Relaxed point defects in Hf2ReIr (Fm-3m)

Each is one defect in a periodic cell, named by the atoms that it adds and removes. Nearby atoms may have rearranged, and its site needn't be the most stable one. Unless it was free, the lattice is the bulk crystal's, which may come from another functional.

One interstitial O atom (Hf8Ir4ORe4), relaxed in r2SCAN with the lattice free:
17
Lattice="-6.4508 0 0 6.4508 0 -6.8233 6.4508 -6.4508 0" pbc="T T T"
Re 6.478 -6.43 -6.803
Re 3.253 -3.205 -6.803
Ir 9.703 -6.43 -6.521
Hf 4.885 -4.798 -5.089
Hf 8.071 -4.798 -5.089
Hf 1.62 -1.612 -5.089
Hf 4.885 -1.612 -5.089
Re 9.703 -6.43 -3.684
Ir 6.478 -6.43 -3.395
Ir 3.253 -3.205 -3.395
Re 0.027 -3.205 -3.328
O 3.253 -6.43 -1.695
Hf 1.649 -4.827 -1.679
Hf 4.856 -4.827 -1.679
Hf -1.595 -1.583 -1.679
Hf 1.649 -1.583 -1.679
Ir 0.027 -3.205 -0.041
